Relaxed structures from a DFT study of HCOOH adsorbed on bare W(110)

They can include metastable forms and reference structures, such as a clean host or a free molecule. Learned potentials proposed many of the starting structures, and made any amorphous part.

A slab (CH2O2W64), relaxed in r2SCAN+rVV10 with the first 32 atoms held:
69
Lattice="10.9511 0 0 -3.6504 10.3248 0 0 0 24" pbc="T T F"
W 0.913 1.291 5
W 3.65 1.291 5
W 6.388 1.291 5
W 9.126 1.291 5
W 0 3.872 5
W 2.738 3.872 5
W 5.476 3.872 5
W 8.213 3.872 5
W -0.913 6.453 5
W 1.825 6.453 5
W 4.563 6.453 5
W 7.301 6.453 5
W -1.825 9.034 5
W 0.913 9.034 5
W 3.65 9.034 5
W 6.388 9.034 5
W 0 0 7.235
W 2.738 0 7.235
W 5.476 0 7.235
W 8.213 0 7.235
W -0.913 2.581 7.235
W 1.825 2.581 7.235
W 4.563 2.581 7.235
W 7.301 2.581 7.235
W -1.825 5.162 7.235
W 0.913 5.162 7.235
W 3.65 5.162 7.235
W 6.388 5.162 7.235
W -2.738 7.744 7.235
W 0 7.744 7.235
W 2.738 7.744 7.235
W 5.476 7.744 7.235
W 0.914 1.292 9.48
W 3.652 1.28 9.473
W 6.387 1.29 9.467
W 9.123 1.3 9.477
W -0.011 3.872 9.478
W 2.725 3.858 9.459
W 5.469 3.88 9.485
W 8.197 3.884 9.482
W 1.839 6.448 9.498
W -0.913 6.454 9.477
W 4.566 6.454 9.497
W 7.294 6.461 9.489
W -1.815 9.032 9.479
W 0.928 9.019 9.481
W 3.659 9.025 9.49
W 6.409 9.052 9.45
W 0.006 0.004 11.632
W 8.223 0.055 11.615
W 4.561 2.533 11.619
W 1.802 2.558 11.626
W 7.27 2.61 11.642
W 10.031 2.587 11.647
W 0.877 5.144 11.626
W 9.091 5.172 11.643
W -2.729 7.748 11.635
W 0.033 7.726 11.647
W -0.905 10.31 11.641
W 1.861 10.307 11.638
W 3.595 5.032 11.692
W 6.335 5.183 11.711
W 2.757 7.76 11.705
W 5.53 7.827 11.664
O 4.359 7.368 13.309
C 4.899 6.066 13.459
O 3.782 5.201 13.854
H 3.103 5.746 14.289
H 5.626 6.05 14.278

A slab (CH2O2W64), relaxed in r2SCAN+rVV10 with the first 32 atoms held:
69
Lattice="10.9511 0 0 -3.6504 10.3248 0 0 0 24" pbc="T T F"
W 0.913 1.291 5
W 3.65 1.291 5
W 6.388 1.291 5
W 9.126 1.291 5
W 0 3.872 5
W 2.738 3.872 5
W 5.476 3.872 5
W 8.213 3.872 5
W -0.913 6.453 5
W 1.825 6.453 5
W 4.563 6.453 5
W 7.301 6.453 5
W -1.825 9.034 5
W 0.913 9.034 5
W 3.65 9.034 5
W 6.388 9.034 5
W 0 0 7.235
W 2.738 0 7.235
W 5.476 0 7.235
W 8.213 0 7.235
W -0.913 2.581 7.235
W 1.825 2.581 7.235
W 4.563 2.581 7.235
W 7.301 2.581 7.235
W -1.825 5.162 7.235
W 0.913 5.162 7.235
W 3.65 5.162 7.235
W 6.388 5.162 7.235
W -2.738 7.744 7.235
W 0 7.744 7.235
W 2.738 7.744 7.235
W 5.476 7.744 7.235
W 0.909 1.29 9.478
W 3.644 1.28 9.462
W 6.368 1.299 9.487
W 9.124 1.292 9.472
W 0.002 3.872 9.47
W 2.753 3.855 9.487
W 5.473 3.875 9.491
W 8.206 3.877 9.482
W 1.831 6.449 9.471
W 4.572 6.449 9.48
W -0.908 6.452 9.478
W 7.309 6.456 9.47
W -1.827 9.032 9.481
W 0.916 9.031 9.477
W 3.65 9.032 9.469
W 6.389 9.036 9.479
W 0.004 0.001 11.642
W 7.341 2.55 11.61
W -0.912 2.583 11.642
W 1.807 2.571 11.62
W -1.813 5.166 11.632
W 0.926 5.156 11.633
W 3.659 5.16 11.649
W -2.729 7.748 11.634
W 0.008 7.737 11.64
W 2.751 7.73 11.634
W 5.474 7.766 11.624
W -0.906 10.321 11.63
W 1.823 10.312 11.629
W 4.56 10.316 11.641
W 6.432 5.18 11.718
W 4.552 2.555 11.826
C 4.691 4.277 13.514
O 4.766 2.937 13.766
O 5.971 4.921 13.855
H 3.915 4.776 14.128
H 6.504 4.279 14.35

A slab (CH2O2W64), relaxed in rev-vdW-DF2 with the first 32 atoms held:
69
Lattice="10.9873 0 0 -3.6624 10.3589 0 0 0 24.0792" pbc="T T F"
W 0.916 1.295 5.016
W 3.662 1.295 5.016
W 6.409 1.295 5.016
W 9.156 1.295 5.016
W 0 3.885 5.016
W 2.747 3.885 5.016
W 5.494 3.885 5.016
W 8.24 3.885 5.016
W -0.916 6.474 5.016
W 1.831 6.474 5.016
W 4.578 6.474 5.016
W 7.325 6.474 5.016
W -1.831 9.064 5.016
W 0.916 9.064 5.016
W 3.662 9.064 5.016
W 6.409 9.064 5.016
W 0 0 7.259
W 2.747 0 7.259
W 5.494 0 7.259
W 8.24 0 7.259
W -0.916 2.59 7.259
W 1.831 2.59 7.259
W 4.578 2.59 7.259
W 7.325 2.59 7.259
W -1.831 5.179 7.259
W 0.916 5.179 7.259
W 3.662 5.179 7.259
W 6.409 5.179 7.259
W -2.747 7.77 7.259
W 0 7.77 7.259
W 2.747 7.77 7.259
W 5.494 7.77 7.259
W 0.905 1.295 9.504
W 3.641 1.279 9.481
W 6.399 1.305 9.517
W 9.142 1.307 9.507
W -0.002 3.882 9.504
W 2.751 3.879 9.523
W 5.485 3.888 9.533
W 8.229 3.892 9.52
W -0.909 6.472 9.502
W 1.85 6.459 9.51
W 4.585 6.467 9.516
W 7.348 6.504 9.457
W -1.829 9.068 9.506
W 0.917 9.057 9.503
W 3.664 9.066 9.495
W 6.405 9.071 9.501
W 8.209 0.017 11.669
W 10.977 0.008 11.673
W 4.526 2.525 11.692
W 1.823 2.568 11.672
W 7.313 2.56 11.742
W 10.044 2.6 11.676
W -1.824 5.186 11.669
W 0.928 5.16 11.677
W 6.446 5.267 11.694
W -2.74 7.776 11.652
W -0.002 7.761 11.673
W 2.77 7.757 11.669
W 5.502 7.791 11.659
W 1.819 10.313 11.652
W -0.927 10.355 11.666
W 3.621 5.2 11.79
O 5.845 3.041 13.283
C 5.785 4.44 13.621
O 4.377 4.795 13.853
H 3.919 4.109 14.389
H 6.327 4.588 14.568

A slab (CH2O2W64), relaxed in vdW-DF2 with the first 32 atoms held:
69
Lattice="11.2424 0 0 -3.7475 10.5994 0 0 0 24.6384" pbc="T T F"
W 0.937 1.325 5.133
W 3.747 1.325 5.133
W 6.558 1.325 5.133
W 9.369 1.325 5.133
W 0 3.975 5.133
W 2.811 3.975 5.133
W 5.622 3.975 5.133
W 8.431 3.975 5.133
W -0.937 6.625 5.133
W 1.873 6.625 5.133
W 4.684 6.625 5.133
W 7.495 6.625 5.133
W -1.874 9.274 5.133
W 0.937 9.274 5.133
W 3.747 9.274 5.133
W 6.558 9.274 5.133
W 0 0 7.427
W 2.811 0 7.427
W 5.622 0 7.427
W 8.431 0 7.427
W -0.937 2.65 7.427
W 1.873 2.65 7.427
W 4.684 2.65 7.427
W 7.495 2.65 7.427
W -1.874 5.299 7.427
W 0.937 5.299 7.427
W 3.747 5.299 7.427
W 6.558 5.299 7.427
W -2.811 7.95 7.427
W 0 7.95 7.427
W 2.811 7.95 7.427
W 5.622 7.95 7.427
W 0.926 1.325 9.729
W 3.726 1.31 9.704
W 6.548 1.336 9.743
W 9.354 1.338 9.729
W -0.003 3.973 9.728
W 2.816 3.97 9.75
W 8.417 3.984 9.747
W -0.93 6.623 9.726
W 1.894 6.609 9.734
W 4.692 6.614 9.744
W 7.519 6.657 9.676
W -1.871 9.279 9.729
W 0.937 9.267 9.726
W 3.749 9.277 9.718
W 6.554 9.283 9.724
W 5.614 3.98 9.769
W 8.397 0.017 11.944
W 11.23 0.009 11.949
W 1.867 2.621 11.946
W -1.869 5.312 11.942
W -0.005 7.94 11.949
W 2.836 7.937 11.944
W -2.802 7.96 11.926
W 5.637 7.97 11.931
W 1.856 10.547 11.924
W -0.953 10.591 11.941
W 4.616 2.567 11.972
W 7.499 2.603 12.018
W 10.273 2.662 11.951
W 0.951 5.277 11.953
W 6.608 5.407 11.987
W 3.685 5.331 12.068
O 5.983 3.108 13.583
C 5.955 4.525 13.94
O 4.52 4.914 14.181
H 4.073 4.259 14.756
H 6.475 4.639 14.891
